Relaxed structures: K2ReF4Cl2

In K2ReF4Cl2, every Re atom was replaced by Ta or W. Each began in the structure of K2ReF4Cl2, and the atoms and the lattice relaxed within its symmetry.

K2ReF4Cl2 (P4/mmm), spin-polarized, unstable to distortion according to a learned potential, relaxed in PBE (VASP):
{"group": "P4/mmm", "cell": {"a": 4.33, "c": 10.74}, "sites": [["Cl", "2f", 0, 0.5, 0], ["F", "2e", 0, 0.5, 0.5], ["F", "2g", 0, 0, 0.3166], ["K", "2h", 0.5, 0.5, 0.1985], ["Re", "1b", 0, 0, 0.5]]}
